Computed properties of NiPtAuZn (P4/mmm)

NiPtAuZn was derived from NiAu2Zn (P4/mmm; itself a constructed crystal) by making a 1 + 1 superlattice of Au and Pt (001) planes.

How was it computed?
The geometry is from r2SCAN (VASP, 450 eV cutoff) under symmetry constraints. Single-point runs followed with v2-sregTM (VASP). Values from PBEsol (Quantum ESPRESSO) and the machine-learned potential PET-OMat-S follow a separate relaxation.

Computing times, on virtual CPUs of a shared Intel Xeon server
Method | k-points | One run
r2SCAN (VASP) | 9×9×5 | not given
r2SCAN (GPAW) | 9×9×5 | 10 min on 8 CPUs
PBEsol (Quantum ESPRESSO) | 9×9×5 | not given
v2-sregTM (VASP) | 9×9×5 | not given
rSCAN (VASP) | 9×9×5 | not given
r2SCAN+SOC (VASP) | 9×9×5 | not given
PET-OMat-S | n/a | under 1 s on 1 CPU
PBEsol+DMFT (w2dynamics) | 10×10×6 | not given
One run is the wall time to compute the 8-atom cell from scratch, at fixed geometry with those k-points, plus any analysis of its bands, orbitals and charges, which differs between methods. DMFT's k-points and times are for primitive cells, which can have fewer atoms, and one run covers its bands and all the iterations of its loop.

r2SCAN tends to overstate a metal's moments. v2-sregTM is a simplified and regularised form of Tao and Mo's meta-GGA. The density of states is a broadened average over interpolated bands, and can be 20% or more from the value at the Fermi level itself. The spins were started parallel, and another order may lie lower.

Where are the atoms?
The crystal is tetragonal (P4/mmm). Its primitive cell in extended XYZ format, in Å:
8
Lattice="3.9505 0 0 0 3.9505 0 0 0 7.2714" pbc="T T T"
Ni 0 0 0.06
Ni 0 0 3.576
Zn 1.975 1.975 0.086
Zn 1.975 1.975 3.55
Pt 0 1.975 1.818
Pt 1.975 0 1.818
Au 0 1.975 5.454
Au 1.975 0 5.454

What does the calculation predict?
Property | r2SCAN | PBEsol | PET-OMat-S | v2-sregTM
Formation energy (eV/atom) | −0.238 | −0.221 | −0.230 | n/a
Spin moment per atom (μB) | 0.16 | 0.08 | n/a | 0.14
Volume per atom (Å³) | 14.18 | 13.83 | 14.52 | n/a
Bulk modulus (GPa) | n/a | n/a | 163 | n/a
Density of states within 0.4 eV of E_F (states/eV per atom) | 0.68 | 0.90 | n/a | 0.76

It has no band gap in r2SCAN, and the states at the Fermi level are mainly Ni d and Pt d. Dynamical mean-field theory (PBEsol+DMFT in w2dynamics; U = 8.5 eV and J = 0.93 eV on Ni d) describes the paramagnet at 600 K. Such results depend on U and J. The paramagnet is a Fermi liquid. It has a mass enhancement of 2.2 and no large unscreened d moment.

What is known of its stability?
At 0 K, PET-OMat-S finds no imaginary vibration in a supercell of 32 atoms.